Relaxed point defects in PtN2 (Pa-3)

Each is one defect in a periodic cell, named by the atoms that it adds and removes. Nearby atoms may have rearranged, and its site needn't be the most stable one. Unless it was free, the lattice is the bulk crystal's, which may come from another functional.

One interstitial N atom (N65Pt32, charge +2, atomic moments summing to 0.8 μB), loosely relaxed in r2SCAN:
97
Lattice="9.6409 0 0 0 9.6409 0 0 0 9.6409" pbc="T T T"
Pt 4.968 0.06 0.038
Pt 2.428 2.429 0.002
Pt 9.634 4.822 0.004
Pt 7.218 7.232 -0.001
N 2.38 9.136 0.012
N 9.233 2.019 0.413
N 4.47 2.056 0.42
N 2.839 4.4 0.424
N 7.64 4.433 0.411
N 4.397 6.845 0.398
N 9.197 6.805 0.405
N 7.637 9.241 0.419
N 3.262 9.397 0.856
N 2.022 2.04 2.043
N 6.844 2.036 2.01
N 0.411 4.428 2.005
N 5.24 4.443 1.998
N 1.985 6.841 2
N 6.819 6.846 2.003
N 0.414 9.259 2.018
N 5.3 9.262 2.074
Pt 7.256 0.031 2.43
Pt 0.013 2.433 2.421
Pt 4.85 2.454 2.426
Pt 2.415 4.842 2.413
Pt 7.236 4.848 2.409
Pt 4.824 7.248 2.417
Pt 9.637 7.246 2.408
Pt 2.446 0.05 2.556
N 9.24 0.435 2.825
N 2.844 2.865 2.842
N 7.66 2.853 2.826
N 9.232 5.25 2.819
N 4.416 5.257 2.817
N 2.823 7.638 2.831
N 7.645 7.661 2.823
N 4.485 0.46 2.884
N 6.829 0.428 4.417
N 0.417 2.84 4.413
N 5.246 2.849 4.421
N 1.997 5.243 4.402
N 6.821 5.245 4.406
N 0.399 7.65 4.4
N 5.229 7.657 4.417
N 1.975 0.444 4.467
Pt 4.841 0.025 4.844
Pt 9.627 0.013 4.817
Pt 2.42 2.447 4.83
Pt 7.239 2.435 4.824
Pt 4.826 4.84 4.819
Pt 9.638 4.834 4.814
Pt 2.399 7.226 4.812
Pt 7.225 7.237 4.817
N 4.425 2.028 5.239
N 9.234 2.017 5.228
N 2.825 4.432 5.228
N 7.643 4.43 5.227
N 4.406 6.831 5.227
N 9.219 6.824 5.21
N 2.829 9.24 5.225
N 7.64 9.24 5.227
N 2 2.023 6.808
N 6.827 2.018 6.82
N 0.404 4.412 6.814
N 5.231 4.426 6.816
N 1.972 6.794 6.777
N 6.805 6.829 6.816
N 0.377 9.223 6.795
N 5.233 9.239 6.831
Pt 2.384 0.008 7.152
Pt 7.228 0.007 7.21
Pt 0 2.423 7.223
Pt 4.833 2.43 7.232
Pt 2.407 4.816 7.218
Pt 7.225 4.832 7.223
Pt 4.81 7.239 7.222
Pt 9.609 7.214 7.203
N 4.426 0.424 7.646
N 9.206 0.416 7.607
N 2.831 2.825 7.637
N 7.651 2.838 7.636
N 4.409 5.24 7.634
N 9.224 5.228 7.635
N 2.786 7.608 7.576
N 7.626 7.643 7.63
N 1.833 0.525 9.048
N 6.877 0.444 9.2
N 0.413 2.83 9.229
N 5.26 2.864 9.227
N 2.01 5.191 9.233
N 6.822 5.25 9.224
N 0.33 7.606 9.194
N 5.23 7.655 9.225
Pt 9.562 0.009 9.614
Pt 7.248 2.445 9.638
Pt 4.83 4.845 9.637
Pt 2.326 7.163 9.564

Pt in place of one N atom (N63Pt33, charge +1), loosely relaxed in r2SCAN:
96
Lattice="9.6409 0 0 0 9.6409 0 0 0 9.6409" pbc="T T T"
N 4.423 1.998 0.349
N 2.818 4.424 0.349
N 9.208 2 0.385
N 7.624 4.41 0.397
N 4.405 6.808 0.388
N 9.217 6.816 0.403
N 2.83 9.198 0.388
N 7.636 9.226 0.401
N 6.786 1.969 1.965
N 0.352 4.422 1.999
N 5.229 4.418 1.974
N 1.964 6.789 1.966
N 6.816 6.819 1.982
N 0.385 9.206 2.001
N 5.237 9.201 1.982
Pt 2.089 2.078 2.089
Pt 4.861 2.413 2.407
Pt 9.46 2.437 2.431
Pt 7.204 4.825 2.398
Pt 2.408 4.865 2.41
Pt 4.825 7.208 2.388
Pt 9.61 7.223 2.406
Pt 2.432 9.456 2.441
Pt 7.219 9.615 2.4
N 4.422 0.35 2.818
N 9.195 0.387 2.83
N 7.523 2.82 2.819
N 4.424 5.244 2.804
N 9.196 5.244 2.821
N 2.819 7.52 2.821
N 7.631 7.633 2.816
N 3.112 3.122 3.115
N 1.999 0.345 4.422
N 6.809 0.389 4.403
N 0.348 2.82 4.422
N 5.241 2.808 4.424
N 1.975 5.226 4.418
N 6.804 5.223 4.402
N 0.395 7.625 4.41
N 5.222 7.621 4.398
Pt 7.206 2.388 4.825
Pt 4.818 4.817 4.816
Pt 9.609 4.817 4.819
Pt 2.399 7.202 4.826
Pt 7.219 7.22 4.814
Pt 4.819 9.609 4.816
Pt 9.626 9.619 4.821
Pt 2.409 2.408 4.863
N 4.417 1.973 5.226
N 9.2 1.98 5.236
N 2.805 4.427 5.244
N 7.619 4.399 5.224
N 4.404 6.802 5.223
N 9.213 6.811 5.231
N 2.821 9.195 5.245
N 7.63 9.216 5.227
N 1.964 1.96 6.784
N 6.817 1.983 6.818
N 0.389 4.405 6.809
N 5.224 4.403 6.802
N 1.983 6.819 6.819
N 6.809 6.811 6.811
N 0.402 9.216 6.818
N 5.231 9.214 6.812
Pt 4.825 2.398 7.202
Pt 9.614 2.4 7.218
Pt 2.389 4.826 7.205
Pt 7.22 4.815 7.219
Pt 4.815 7.219 7.219
Pt 9.624 7.225 7.228
Pt 2.405 9.609 7.224
Pt 7.227 9.625 7.225
N 2.82 2.821 7.515
N 4.409 0.395 7.623
N 9.224 0.399 7.636
N 7.634 2.816 7.628
N 4.399 5.222 7.619
N 9.215 5.226 7.63
N 2.816 7.627 7.631
N 7.631 7.63 7.63
N 2.001 0.385 9.205
N 6.818 0.403 9.215
N 0.387 2.831 9.195
N 5.244 2.823 9.194
N 1.984 5.237 9.199
N 6.813 5.231 9.212
N 0.399 7.638 9.225
N 5.226 7.632 9.215
Pt 2.44 2.433 9.452
Pt 7.224 2.407 9.61
Pt 4.817 4.82 9.609
Pt 9.622 4.822 9.626
Pt 2.4 7.22 9.613
Pt 7.225 7.229 9.625
Pt 4.822 9.627 9.62
Pt 9.635 9.635 9.636

Pt in place of one N atom (N63Pt33, charge -1), loosely relaxed in r2SCAN:
96
Lattice="9.6409 0 0 0 9.6409 0 0 0 9.6409" pbc="T T T"
Pt 0 0 0.001
N 4.42 1.995 0.365
N 9.219 1.998 0.404
N 2.807 4.425 0.368
N 7.629 4.41 0.402
N 4.405 6.818 0.392
N 9.225 6.821 0.405
N 2.822 9.22 0.4
N 7.642 9.227 0.405
N 6.826 1.972 1.974
N 0.367 4.419 1.997
N 5.236 4.431 1.971
N 1.974 6.825 1.969
N 6.825 6.823 1.985
N 0.405 9.216 2
N 5.242 9.213 1.984
Pt 2.25 2.249 2.249
Pt 4.874 2.386 2.391
Pt 9.515 2.419 2.414
Pt 7.208 4.821 2.399
Pt 2.391 4.879 2.385
Pt 4.83 7.219 2.386
Pt 9.626 7.231 2.406
Pt 2.414 9.511 2.418
Pt 7.235 9.625 2.402
N 4.424 0.37 2.807
N 9.219 0.399 2.822
N 7.551 2.819 2.821
N 9.205 5.239 2.82
N 4.436 5.273 2.791
N 2.822 7.553 2.82
N 7.637 7.633 2.816
N 3.316 3.326 3.319
N 1.997 0.364 4.419
N 6.819 0.392 4.402
N 0.368 2.809 4.424
N 5.271 2.794 4.437
N 1.973 5.236 4.432
N 6.81 5.219 4.401
N 0.401 7.63 4.409
N 5.224 7.626 4.395
Pt 7.217 2.387 4.829
Pt 4.823 4.823 4.821
Pt 9.62 4.811 4.822
Pt 2.401 7.208 4.822
Pt 7.222 7.219 4.813
Pt 4.822 9.62 4.81
Pt 9.636 9.625 4.821
Pt 2.384 2.392 4.877
N 4.43 1.972 5.234
N 9.212 1.982 5.241
N 7.623 4.396 5.225
N 4.405 6.807 5.219
N 9.221 6.811 5.228
N 2.819 9.206 5.24
N 7.634 9.217 5.228
N 2.793 4.443 5.271
N 1.97 1.967 6.824
N 6.821 1.985 6.826
N 0.394 4.404 6.818
N 5.221 4.403 6.808
N 1.986 6.826 6.823
N 6.811 6.813 6.813
N 0.405 9.224 6.824
N 5.227 9.22 6.813
Pt 4.822 2.4 7.208
Pt 9.625 2.401 7.234
Pt 2.389 4.83 7.215
Pt 7.22 4.814 7.221
Pt 4.814 7.222 7.218
Pt 9.63 7.228 7.228
Pt 2.406 9.623 7.235
Pt 7.227 9.63 7.228
N 4.408 0.401 7.629
N 9.225 0.403 7.643
N 2.82 2.824 7.551
N 7.636 2.817 7.634
N 4.396 5.225 7.623
N 9.218 5.227 7.634
N 2.818 7.634 7.633
N 7.633 7.631 7.631
N 1.999 0.402 9.217
N 6.824 0.405 9.222
N 0.401 2.822 9.218
N 5.239 2.822 9.205
N 1.986 5.24 9.209
N 6.815 5.228 9.218
N 0.403 7.644 9.226
N 5.227 7.637 9.218
Pt 2.42 2.412 9.511
Pt 7.234 2.407 9.625
Pt 4.811 4.823 9.619
Pt 9.627 4.822 9.636
Pt 2.402 7.236 9.623
Pt 7.228 7.228 9.629
Pt 4.823 9.637 9.626

N in place of one Pt atom (N65Pt31, charge +1, atomic moments summing to 1.6 μB), loosely relaxed in r2SCAN:
96
Lattice="9.6409 0 0 0 9.6409 0 0 0 9.6409" pbc="T T T"
N 9.083 0.129 0.018
Pt 2.405 2.382 0.024
Pt 4.814 4.828 0.007
Pt 9.631 4.783 0.01
Pt 2.416 7.209 0.005
Pt 4.862 9.638 0.005
N 7.83 9.385 0.329
N 4.415 2.003 0.414
N 9.149 2.002 0.407
N 2.819 4.392 0.42
N 7.626 4.435 0.418
N 4.428 6.829 0.416
N 9.267 6.838 0.397
N 2.808 9.225 0.417
N 1.999 1.983 2.02
N 6.815 2.01 1.998
N 0.403 4.388 2.01
N 5.224 4.416 2.006
N 2.012 6.812 2.014
N 6.838 6.828 1.997
N 5.257 9.237 2.004
N 0.435 9.206 2.106
Pt 7.268 0.007 2.409
Pt -0.001 2.381 2.415
Pt 4.82 2.41 2.414
Pt 2.408 4.809 2.42
Pt 7.229 4.823 2.413
Pt 0.019 7.229 2.425
Pt 4.832 7.233 2.412
Pt 2.411 9.633 2.431
N 4.427 0.411 2.816
N 9.273 0.372 2.82
N 2.821 2.812 2.83
N 7.641 2.821 2.816
N 4.405 5.235 2.827
N 9.23 5.216 2.82
N 2.833 7.632 2.832
N 7.66 7.639 2.82
N 1.995 0.403 4.424
N 6.811 0.401 4.391
N 0.407 2.818 4.409
N 5.219 2.821 4.41
N 1.995 5.224 4.415
N 6.814 5.227 4.408
N 0.402 7.637 4.428
N 5.225 7.638 4.412
Pt 9.631 0.001 4.839
Pt 2.404 2.402 4.827
Pt 7.219 2.411 4.809
Pt 4.814 4.818 4.824
Pt 9.636 4.812 4.82
Pt 2.404 7.224 4.829
Pt 7.224 7.226 4.818
Pt 4.814 9.636 4.815
N 4.402 1.992 5.227
N 9.22 2.001 5.224
N 2.814 4.404 5.239
N 7.631 4.404 5.232
N 4.405 6.814 5.231
N 9.221 6.811 5.235
N 2.813 9.226 5.247
N 7.628 9.224 5.215
N 1.986 1.988 6.833
N 6.795 2.01 6.804
N 0.4 4.392 6.822
N 5.216 4.409 6.823
N 1.992 6.808 6.828
N 6.811 6.819 6.815
N 5.215 9.226 6.809
N 0.369 9.234 6.945
Pt 7.204 0.007 7.199
Pt 4.801 2.409 7.225
Pt 9.619 2.393 7.232
Pt 2.399 4.806 7.237
Pt 7.22 4.823 7.223
Pt 4.817 7.227 7.227
Pt 9.627 7.212 7.245
Pt 2.396 9.628 7.258
N 4.41 0.402 7.631
N 9.157 0.419 7.583
N 7.62 2.825 7.626
N 4.398 5.23 7.643
N 9.222 5.209 7.637
N 2.819 7.623 7.645
N 7.635 7.641 7.626
N 2.807 2.807 7.652
N 2.186 0.417 9.221
N 6.832 0.474 9.179
N 0.368 2.693 9.248
N 5.206 2.836 9.223
N 1.999 5.199 9.241
N 6.812 5.247 9.232
N 0.452 7.457 9.208
N 5.251 7.642 9.23
Pt 7.195 2.444 9.625
Pt 7.262 7.234 9.625

N in place of one Pt atom (N65Pt31, charge +3, atomic moments summing to 1.6 μB), loosely relaxed in r2SCAN:
96
Lattice="9.6409 0 0 0 9.6409 0 0 0 9.6409" pbc="T T T"
Pt 2.423 2.398 0.011
Pt 7.235 2.421 0.011
Pt 4.82 4.819 0.005
Pt 9.635 4.789 0.003
Pt 7.252 7.212 0.004
Pt 4.886 9.628 0.015
N 4.431 2.001 0.413
N 2.824 4.4 0.417
N 7.623 4.429 0.416
N 4.419 6.821 0.41
N 9.257 6.814 0.374
N 2.825 9.239 0.373
N 9.191 2.089 0.462
N 7.778 9.284 0.55
N 9.236 9.585 0.532
N 0.183 9.297 1.8
N 1.993 2.016 2.003
N 6.801 2.019 2.024
N 0.411 4.42 2.014
N 5.225 4.411 2.011
N 1.993 6.818 1.987
N 6.805 6.82 2.006
N 5.199 9.221 2.021
Pt 2.394 0.016 2.36
Pt 4.805 2.418 2.417
Pt 9.625 2.435 2.427
Pt 2.409 4.818 2.414
Pt 7.218 4.829 2.417
Pt 4.804 7.224 2.412
Pt 9.619 7.222 2.377
Pt 7.172 0.017 2.474
N 4.372 0.405 2.824
N 9.135 0.447 2.802
N 2.816 2.825 2.823
N 7.622 2.838 2.84
N 4.401 5.229 2.825
N 9.232 5.232 2.828
N 2.803 7.645 2.799
N 7.617 7.632 2.831
N 1.988 0.414 4.37
N 6.782 0.417 4.442
N 0.406 2.835 4.41
N 5.217 2.821 4.418
N 1.998 5.228 4.408
N 6.812 5.228 4.415
N 0.39 7.641 4.378
N 5.21 7.637 4.414
Pt 9.624 0.001 4.752
Pt 2.406 2.414 4.814
Pt 7.215 2.418 4.833
Pt 0 4.825 4.819
Pt 4.814 4.818 4.825
Pt 2.396 7.229 4.803
Pt 7.211 7.221 4.821
Pt 4.796 9.636 4.828
N 4.399 1.998 5.233
N 9.227 2.014 5.206
N 2.818 4.407 5.232
N 7.635 4.411 5.234
N 4.396 6.815 5.231
N 9.217 6.826 5.21
N 2.79 9.227 5.2
N 7.614 9.221 5.223
N 2.013 2.002 6.816
N 6.82 1.994 6.831
N 0.405 4.392 6.822
N 5.226 4.406 6.823
N 2.006 6.81 6.807
N 6.817 6.811 6.821
N 5.249 9.225 6.818
N 0.422 9.213 6.953
Pt 0.004 2.394 7.226
Pt 4.824 2.405 7.232
Pt 2.412 4.808 7.228
Pt 7.225 4.818 7.226
Pt 4.83 7.22 7.228
Pt 9.635 7.2 7.22
Pt 2.432 9.64 7.217
Pt 7.256 9.619 7.232
N 9.219 0.423 7.39
N 4.45 0.397 7.64
N 2.83 2.814 7.639
N 7.641 2.813 7.643
N 4.409 5.223 7.639
N 9.229 5.206 7.633
N 2.832 7.625 7.623
N 7.648 7.614 7.641
N 2.226 0.439 9.175
N 5.239 2.821 9.233
N 2.008 5.2 9.233
N 6.812 5.231 9.227
N 0.451 7.431 9.19
N 5.255 7.632 9.239
N 6.962 0.421 9.269
N 0.394 2.691 9.263
Pt 2.421 7.213 9.625

N in place of one Pt atom (N65Pt31, charge -1), loosely relaxed in r2SCAN:
96
Lattice="9.6409 0 0 0 9.6409 0 0 0 9.6409" pbc="T T T"
Pt 2.407 2.364 0.007
Pt 4.811 4.829 0.008
Pt 9.635 4.799 0.009
Pt 4.842 9.63 0.014
N 9.107 0.07 0.111
N 4.406 1.995 0.413
N 9.164 2.011 0.411
N 2.817 4.403 0.419
N 7.632 4.435 0.413
N 4.428 6.825 0.417
N 9.286 6.838 0.375
N 2.812 9.251 0.375
N 7.819 9.358 0.366
N 1.995 1.978 1.999
N 6.817 2.005 1.994
N 0.405 4.393 2.002
N 5.225 4.413 2.004
N 2.001 6.813 2
N 6.833 6.827 1.993
N 5.243 9.231 2.002
N 0.403 9.212 2.065
Pt 7.252 0.007 2.415
Pt 0.001 2.388 2.405
Pt 4.816 2.407 2.408
Pt 2.404 4.813 2.413
Pt 7.229 4.824 2.41
Pt 0.013 7.231 2.413
Pt 4.826 7.233 2.413
Pt 2.394 9.633 2.402
N 4.41 0.406 2.815
N 9.253 0.382 2.816
N 2.816 2.806 2.822
N 7.642 2.82 2.815
N 4.405 5.233 2.824
N 9.232 5.219 2.819
N 2.822 7.635 2.821
N 7.654 7.64 2.82
N 1.992 0.396 4.41
N 6.807 0.4 4.401
N 0.408 2.814 4.406
N 5.22 2.818 4.411
N 1.995 5.221 4.415
N 6.815 5.225 4.409
N 0.403 7.635 4.418
N 5.224 7.639 4.416
Pt 2.402 2.395 4.825
Pt 7.223 2.407 4.813
Pt 4.812 4.818 4.825
Pt 9.639 4.813 4.822
Pt 2.403 7.224 4.824
Pt 7.228 7.224 4.818
Pt 4.806 9.634 4.817
Pt 9.637 9.633 4.837
N 4.402 1.991 5.231
N 9.226 1.996 5.224
N 2.813 4.401 5.24
N 7.636 4.403 5.231
N 4.404 6.816 5.237
N 9.224 6.812 5.231
N 2.81 9.221 5.232
N 7.629 9.22 5.22
N 1.992 1.984 6.831
N 6.806 2.003 6.81
N 0.408 4.397 6.828
N 5.222 4.409 6.826
N 1.995 6.817 6.831
N 6.818 6.822 6.82
N 5.219 9.226 6.818
N 0.381 9.239 6.905
Pt 7.23 0.007 7.21
Pt 4.806 2.403 7.233
Pt 9.626 2.382 7.235
Pt 2.404 4.812 7.243
Pt 7.23 4.824 7.227
Pt 4.818 7.231 7.24
Pt 0 7.221 7.253
Pt 2.409 9.64 7.263
N 4.404 0.398 7.644
N 9.177 0.418 7.582
N 7.633 2.823 7.629
N 4.403 5.231 7.648
N 9.233 5.221 7.643
N 7.65 7.643 7.634
N 2.811 2.806 7.653
N 2.821 7.636 7.652
N 2.057 0.401 9.232
N 6.872 0.463 9.191
N 0.377 2.676 9.247
N 5.212 2.826 9.229
N 1.997 5.218 9.245
N 6.814 5.247 9.229
N 0.436 7.555 9.223
N 5.249 7.644 9.24
Pt 7.214 2.436 9.628
Pt 2.406 7.226 9.637
Pt 7.271 7.236 9.627

N in place of one Pt atom (N65Pt31, charge -3, atomic moments summing to 1.7 μB), loosely relaxed in r2SCAN:
96
Lattice="9.6409 0 0 0 9.6409 0 0 0 9.6409" pbc="T T T"
Pt 2.401 2.373 0.009
Pt 4.814 4.814 0.004
Pt 9.637 4.812 0.003
Pt 2.4 7.226 0
Pt 4.832 9.627 0.012
N 9.026 9.58 0.084
N 7.81 9.326 0.336
N 4.405 1.989 0.411
N 9.192 2.067 0.422
N 2.812 4.41 0.419
N 7.632 4.412 0.406
N 4.422 6.818 0.414
N 9.276 6.832 0.386
N 2.808 9.252 0.38
N 1.997 1.984 2.002
N 6.826 1.997 1.995
N 0.402 4.404 2.001
N 5.227 4.409 2.002
N 2.002 6.819 2.006
N 6.832 6.827 1.991
N 5.246 9.229 1.998
N 0.432 9.212 2.084
Pt 0.004 2.398 2.4
Pt 4.825 2.402 2.408
Pt 2.404 4.817 2.412
Pt 7.232 4.821 2.404
Pt 0.016 7.242 2.418
Pt 4.828 7.229 2.41
Pt 2.401 9.636 2.412
Pt 7.253 9.638 2.401
N 4.422 0.403 2.814
N 9.271 0.38 2.814
N 2.821 2.81 2.822
N 7.646 2.815 2.817
N 4.409 5.227 2.822
N 9.229 5.222 2.817
N 2.828 7.637 2.823
N 7.654 7.645 2.816
N 1.997 0.397 4.412
N 6.813 0.407 4.423
N 0.411 2.816 4.415
N 5.226 2.815 4.412
N 1.997 5.222 4.414
N 6.821 5.228 4.404
N 0.404 7.639 4.42
N 5.227 7.641 4.414
Pt 2.405 2.398 4.827
Pt 7.229 2.406 4.819
Pt -0.001 4.817 4.821
Pt 4.818 4.816 4.823
Pt 2.403 7.229 4.825
Pt 7.23 7.23 4.814
Pt -0.001 9.638 4.832
Pt 4.814 9.634 4.825
N 4.407 1.989 5.23
N 9.232 1.997 5.23
N 2.814 4.404 5.238
N 7.641 4.412 5.228
N 4.408 6.817 5.233
N 9.226 6.818 5.23
N 2.811 9.224 5.236
N 7.635 9.228 5.23
N 1.99 1.987 6.832
N 6.808 2.005 6.814
N 0.405 4.406 6.829
N 5.224 4.406 6.826
N 1.993 6.82 6.832
N 6.818 6.824 6.823
N 5.215 9.226 6.827
N 0.381 9.247 6.876
Pt 7.233 0.005 7.207
Pt 4.807 2.401 7.234
Pt 9.626 2.384 7.236
Pt 2.401 4.814 7.24
Pt 7.231 4.815 7.228
Pt 4.813 7.229 7.24
Pt 2.401 0.001 7.265
Pt 9.635 7.224 7.255
N 4.402 0.4 7.648
N 9.187 0.421 7.573
N 7.637 2.82 7.635
N 4.405 5.225 7.647
N 9.229 5.225 7.645
N 7.646 7.648 7.64
N 2.81 2.807 7.653
N 2.816 7.639 7.653
N 2.038 0.403 9.238
N 6.833 0.46 9.182
N 5.211 2.817 9.23
N 1.996 5.224 9.241
N 6.809 5.202 9.222
N 0.431 7.559 9.228
N 5.24 7.641 9.239
N 0.38 2.759 9.252
Pt 7.23 2.43 9.639
Pt 7.25 7.237 9.632

N in place of one Pt atom (N65Pt31, charge +2, atomic moments summing to 2.4 μB), loosely relaxed in r2SCAN:
96
Lattice="9.6409 0 0 0 9.6409 0 0 0 9.6409" pbc="T T T"
Pt 2.426 2.397 0.013
Pt 7.24 2.42 0.012
Pt 4.82 4.821 0.004
Pt 7.254 7.217 0.001
Pt 4.879 9.631 0.017
N 4.431 2.002 0.415
N 2.824 4.399 0.417
N 7.627 4.43 0.415
N 4.418 6.823 0.41
N 9.257 6.816 0.37
N 2.815 9.235 0.377
N 9.196 2.079 0.461
N 7.774 9.283 0.548
N 9.25 9.581 0.509
N 0.181 9.304 1.799
N 1.99 2.016 2.004
N 6.804 2.02 2.024
N 0.411 4.424 2.011
N 5.226 4.412 2.011
N 1.99 6.82 1.986
N 6.806 6.826 2.006
N 5.191 9.224 2.022
Pt 2.386 0.018 2.368
Pt 4.805 2.42 2.417
Pt 9.622 2.432 2.422
Pt 2.408 4.821 2.413
Pt 7.219 4.832 2.418
Pt 4.801 7.227 2.413
Pt 9.617 7.228 2.378
Pt 7.176 0.023 2.47
N 4.365 0.406 2.825
N 9.134 0.446 2.8
N 2.813 2.825 2.826
N 7.623 2.839 2.841
N 4.403 5.23 2.827
N 9.235 5.237 2.826
N 2.798 7.647 2.799
N 7.617 7.641 2.831
N 1.984 0.407 4.379
N 6.784 0.415 4.443
N 0.405 2.827 4.411
N 5.22 2.819 4.421
N 1.997 5.227 4.408
N 6.812 5.229 4.416
N 0.39 7.639 4.378
N 5.21 7.635 4.415
Pt 2.404 2.41 4.819
Pt 7.219 2.414 4.839
Pt 0 4.822 4.822
Pt 4.813 4.817 4.827
Pt 2.396 7.225 4.804
Pt 7.212 7.222 4.824
Pt 4.796 9.634 4.832
Pt 9.631 9.631 4.773
N 4.401 1.998 5.238
N 9.231 2.004 5.22
N 2.817 4.406 5.231
N 7.637 4.41 5.233
N 4.394 6.815 5.233
N 9.218 6.824 5.211
N 2.794 9.222 5.206
N 7.618 9.222 5.233
N 2.012 1.994 6.82
N 6.827 1.99 6.835
N 0.408 4.393 6.821
N 5.228 4.403 6.824
N 2.003 6.808 6.805
N 6.82 6.811 6.822
N 0.41 9.226 6.82
N 5.247 9.219 6.823
Pt 0.006 2.388 7.224
Pt 4.83 2.4 7.236
Pt 2.413 4.809 7.228
Pt 7.229 4.816 7.226
Pt 4.828 7.218 7.228
Pt 9.638 7.211 7.212
Pt 2.426 9.632 7.215
Pt 7.258 9.62 7.234
N 9.222 0.42 7.452
N 4.443 0.393 7.642
N 2.83 2.811 7.642
N 7.648 2.813 7.645
N 4.41 5.223 7.643
N 9.232 5.211 7.631
N 2.827 7.625 7.621
N 7.652 7.621 7.638
N 2.206 0.431 9.179
N 5.242 2.821 9.235
N 2.009 5.204 9.233
N 6.814 5.235 9.227
N 0.448 7.445 9.182
N 5.254 7.635 9.238
N 6.96 0.423 9.268
N 0.398 2.691 9.258
Pt 0 4.792 9.639
Pt 2.419 7.212 9.624

N in place of one Pt atom (N65Pt31, charge +4, atomic moments summing to 0.8 μB), loosely relaxed in r2SCAN:
96
Lattice="9.6409 0 0 0 9.6409 0 0 0 9.6409" pbc="T T T"
Pt 2.427 2.402 0.011
Pt 7.237 2.422 0.005
Pt 4.821 4.82 0.007
Pt 9.638 4.78 -0.001
Pt 7.241 7.206 0.002
Pt 4.891 9.632 0.018
N 4.434 2.002 0.413
N 2.825 4.401 0.415
N 7.62 4.432 0.414
N 4.419 6.823 0.41
N 9.253 6.841 0.382
N 2.839 9.247 0.374
N 9.195 2.108 0.453
N 9.229 9.539 0.533
N 7.778 9.291 0.554
N 0.173 9.304 1.79
N 1.994 2.015 2.004
N 6.801 2.021 2.022
N 0.416 4.424 2.013
N 5.225 4.41 2.012
N 1.999 6.818 1.993
N 6.804 6.821 2.009
N 5.197 9.223 2.026
Pt 2.401 0.014 2.364
Pt 4.806 2.418 2.419
Pt 9.624 2.434 2.425
Pt 2.417 4.817 2.419
Pt 7.216 4.83 2.418
Pt 4.804 7.224 2.416
Pt 9.623 7.212 2.391
Pt 7.166 0.02 2.477
N 4.374 0.407 2.829
N 9.125 0.443 2.798
N 2.816 2.824 2.823
N 7.62 2.837 2.838
N 4.404 5.229 2.826
N 9.232 5.219 2.826
N 2.808 7.644 2.803
N 7.618 7.63 2.833
N 1.986 0.413 4.369
N 6.78 0.417 4.441
N 0.406 2.835 4.406
N 5.215 2.82 4.419
N 2 5.226 4.41
N 6.81 5.228 4.415
N 0.39 7.641 4.385
N 5.209 7.636 4.416
Pt 9.622 0.002 4.748
Pt 2.405 2.411 4.811
Pt 7.213 2.419 4.832
Pt 0.002 4.825 4.822
Pt 4.813 4.819 4.827
Pt 2.398 7.227 4.803
Pt 7.208 7.221 4.823
Pt 4.795 9.637 4.832
N 4.398 1.999 5.233
N 9.225 2.015 5.201
N 2.818 4.404 5.231
N 7.634 4.412 5.234
N 4.396 6.817 5.232
N 9.218 6.827 5.216
N 2.788 9.228 5.2
N 7.61 9.222 5.222
N 2.011 2.005 6.813
N 6.819 1.995 6.827
N 0.403 4.393 6.821
N 5.226 4.406 6.823
N 2.006 6.811 6.807
N 6.817 6.81 6.819
N 5.251 9.227 6.82
N 0.424 9.215 6.954
Pt 2.436 0 7.216
Pt 0.001 2.399 7.218
Pt 4.823 2.404 7.231
Pt 2.415 4.809 7.226
Pt 7.224 4.817 7.225
Pt 4.83 7.22 7.229
Pt 9.63 7.201 7.224
Pt 7.257 9.62 7.231
N 9.218 0.425 7.373
N 4.455 0.398 7.641
N 2.828 2.813 7.635
N 7.638 2.813 7.639
N 4.409 5.221 7.638
N 9.228 5.201 7.628
N 2.83 7.626 7.622
N 7.642 7.615 7.638
N 2.235 0.439 9.179
N 5.241 2.823 9.232
N 2.012 5.198 9.233
N 6.812 5.225 9.224
N 0.445 7.409 9.2
N 5.25 7.634 9.238
N 6.968 0.418 9.269
N 0.399 2.693 9.255
Pt 2.425 7.221 9.63
